Relaxed point defects in La2LuZr4S10 (C2/m)

Each is one defect in a periodic cell, named by the atoms that it adds and removes. Nearby atoms may have rearranged, and its site needn't be the most stable one. Unless it was free, the lattice is the bulk crystal's, which may come from another functional.

One interstitial He atom (HeLa10Lu5S50Zr20), relaxed in r2SCAN with the lattice free:
86
Lattice="-0.7417 0 15.6795 6.8647 9.5278 -15.6895 -6.8647 9.5278 15.6895" pbc="T T T"
He 6.859 9.528 -15.667
S 4.734 9.528 -8.37
La 3.5 5.717 -5.483
La 3.503 9.528 -5.477
La 3.5 13.338 -5.483
S 2.017 3.817 -3.746
S 2.01 7.622 -3.736
S 2.01 11.434 -3.736
S 2.017 15.239 -3.746
S 4.739 9.528 -2.487
Zr 3.153 7.621 -1.36
Zr 3.153 11.434 -1.36
S 1.499 5.716 -0.662
S 1.506 9.528 -0.66
S 1.499 13.34 -0.662
S 4.573 7.58 0.71
S 4.573 11.476 0.71
Zr 2.929 5.69 1.402
Zr 2.954 9.528 1.39
Zr 2.929 13.366 1.402
S 1.366 3.802 2.505
S 1.367 7.625 2.51
S 1.367 11.431 2.51
S 1.366 15.254 2.505
Zr -0.435 1.925 2.929
Zr -0.431 5.708 2.922
Zr -0.436 9.528 2.919
Zr -0.431 13.348 2.922
Zr -0.435 17.131 2.929
S 4.1 9.528 3.766
S 0.5 1.907 5.383
S 0.5 5.714 5.381
S 0.497 9.528 5.38
S 0.5 13.342 5.381
S 0.5 17.148 5.383
La 2.6 7.623 5.504
La 2.6 11.433 5.504
S -2.13 3.81 7.32
S -2.129 7.623 7.32
S -2.129 11.433 7.32
S -2.13 15.245 7.32
Lu -0.379 1.905 7.859
Lu -0.379 5.716 7.859
Lu -0.379 9.528 7.859
Lu -0.379 13.34 7.859
Lu -0.379 17.151 7.859
S 1.371 3.81 8.399
S 1.37 7.623 8.399
S 1.37 11.433 8.399
S 1.371 15.246 8.399
La -3.359 7.623 10.214
La -3.359 11.433 10.214
S -1.259 1.907 10.335
S -1.259 5.714 10.337
S -1.255 9.528 10.338
S -1.259 13.342 10.337
S -1.259 17.148 10.335
S -4.86 9.528 11.952
Zr -0.325 1.927 12.789
Zr -0.329 5.707 12.797
Zr -0.323 9.528 12.8
Zr -0.329 13.348 12.797
Zr -0.325 17.128 12.789
S -2.125 3.801 13.214
S -2.127 7.625 13.208
S -2.127 11.431 13.208
S -2.125 15.254 13.214
Zr -3.688 5.689 14.316
Zr -3.714 9.528 14.33
Zr -3.688 13.366 14.316
S -5.334 7.579 15.008
S -5.334 11.477 15.008
S -2.258 5.716 16.38
S -2.264 9.528 16.378
S -2.258 13.34 16.38
Zr -3.911 7.622 17.078
Zr -3.911 11.433 17.078
S -5.496 9.528 18.207
S -2.777 3.816 19.463
S -2.77 7.622 19.454
S -2.77 11.434 19.454
S -2.777 15.239 19.463
La -4.259 5.717 21.201
La -4.262 9.528 21.196
La -4.259 13.338 21.201
S -5.493 9.528 24.089
